Relaxed structures: P42/mnm ZnF2(110) on F-43m ZnTe(110)

4 cells of ZnF2(110) on 3 of ZnTe(110), with [001] along [001]; the film is strained by −2.5% and −2.9% in the plane and +2.0% along its normal. The learned potential PET-MAD placed the film on the substrate, for up to three pairs of terminations. DFT then relaxed up to 6 Å on each side of the interface, with the rest of the substrate held and the rest of the film rigid, and the same atoms of each slab alone.

The strained slab of P42/mnm ZnF2(110) alone (96 F and 48 Zn atoms), relaxed in r2SCAN+rVV10:
144
Lattice="0 6.0853 0 -12.909 0 0 0 0 33.6" pbc="T T F"
F -7.387 0.536 7.036
F -0.932 0.535 7.036
F -7.378 3.578 7.037
F -0.924 3.578 7.037
F -9.633 2.058 7.971
F -3.178 2.058 7.971
F -9.632 5.097 7.971
F -3.178 5.097 7.972
Zn -7.591 2.057 8.194
Zn -1.136 2.056 8.194
Zn -7.591 5.1 8.194
Zn -1.136 5.099 8.194
Zn -10.786 0.535 8.477
Zn -4.331 0.535 8.477
F -12.037 2.054 8.531
F -5.583 2.054 8.531
Zn -10.792 3.577 8.476
Zn -4.338 3.578 8.476
F -12.037 5.101 8.531
F -5.582 5.101 8.53
F -7.769 0.536 9.643
F -1.313 0.535 9.643
F -7.766 3.578 9.644
F -1.311 3.578 9.643
F -10.629 0.535 10.427
F -4.174 0.536 10.427
F -10.63 3.578 10.427
F -4.176 3.578 10.427
F -12.706 2.056 11.61
F -6.252 2.056 11.611
F -12.706 5.1 11.611
F -6.252 5.1 11.611
Zn -7.551 0.535 11.659
Zn -1.097 0.535 11.659
Zn -7.55 3.578 11.659
Zn -1.096 3.578 11.659
Zn -10.756 2.057 11.77
F -8.805 2.057 11.822
Zn -4.301 2.057 11.77
F -2.351 2.057 11.822
Zn -10.756 5.1 11.77
F -8.805 5.099 11.822
Zn -4.301 5.1 11.77
F -2.351 5.099 11.822
F -10.776 0.536 13.064
F -4.322 0.536 13.064
F -10.776 3.579 13.064
F -4.322 3.579 13.064
F -7.552 0.536 13.748
F -1.097 0.536 13.748
F -7.552 3.579 13.748
F -1.097 3.579 13.748
Zn -10.779 0.535 15.095
Zn -4.324 0.535 15.095
F -12.055 2.05 15.093
F -9.503 2.062 15.096
Zn -7.552 2.059 15.095
F -5.6 2.05 15.093
F -3.048 2.062 15.096
Zn -1.097 2.059 15.095
Zn -10.779 3.578 15.095
Zn -4.324 3.578 15.095
F -12.055 5.093 15.093
F -9.503 5.104 15.096
Zn -7.552 5.102 15.095
F -5.6 5.093 15.093
F -3.048 5.104 15.096
Zn -1.097 5.102 15.095
F -7.549 0.536 16.442
F -1.095 0.536 16.442
F -7.549 3.579 16.442
F -1.095 3.579 16.442
F -10.779 0.536 17.126
F -4.325 0.536 17.126
F -10.779 3.579 17.126
F -4.325 3.579 17.126
Zn -7.552 0.535 18.473
Zn -1.097 0.535 18.473
F -12.73 2.062 18.474
Zn -10.779 2.059 18.473
F -8.828 2.05 18.471
F -6.275 2.062 18.474
Zn -4.324 2.059 18.473
F -2.373 2.05 18.471
Zn -7.552 3.578 18.473
Zn -1.097 3.578 18.473
F -12.73 5.104 18.474
Zn -10.779 5.102 18.473
F -8.828 5.093 18.471
F -6.275 5.104 18.474
Zn -4.324 5.102 18.473
F -2.373 5.093 18.471
F -10.776 0.536 19.82
F -4.322 0.536 19.82
F -10.776 3.579 19.82
F -4.322 3.579 19.82
F -7.552 0.536 20.504
F -1.097 0.536 20.504
F -7.552 3.579 20.504
F -1.097 3.579 20.504
F -12.042 2.056 21.787
Zn -7.537 2.058 21.798
F -5.588 2.056 21.787
Zn -1.083 2.058 21.798
F -12.042 5.099 21.787
Zn -7.537 5.101 21.798
F -5.588 5.099 21.787
Zn -1.083 5.101 21.798
Zn -10.776 0.535 21.91
Zn -4.322 0.535 21.91
F -9.486 2.056 21.918
F -3.031 2.056 21.918
Zn -10.776 3.578 21.91
Zn -4.322 3.578 21.91
F -9.486 5.099 21.918
F -3.031 5.099 21.918
F -7.467 0.535 23.145
F -1.012 0.535 23.145
F -7.467 3.577 23.145
F -1.012 3.577 23.145
F -10.899 0.536 23.925
F -4.444 0.536 23.925
F -10.899 3.579 23.925
F -4.444 3.579 23.925
Zn -7.558 0.535 25.105
Zn -1.103 0.535 25.105
Zn -7.558 3.578 25.105
Zn -1.103 3.578 25.105
F -8.8 2.057 25.191
F -2.346 2.057 25.191
F -8.8 5.099 25.191
F -2.346 5.099 25.191
Zn -10.81 2.058 25.394
Zn -4.356 2.058 25.394
Zn -10.81 5.101 25.394
Zn -4.356 5.101 25.394
F -12.833 2.055 25.494
F -6.379 2.055 25.494
F -12.833 5.098 25.494
F -6.379 5.098 25.494
F -10.733 0.537 26.573
F -4.278 0.537 26.573
F -10.733 3.58 26.573
F -4.278 3.58 26.573
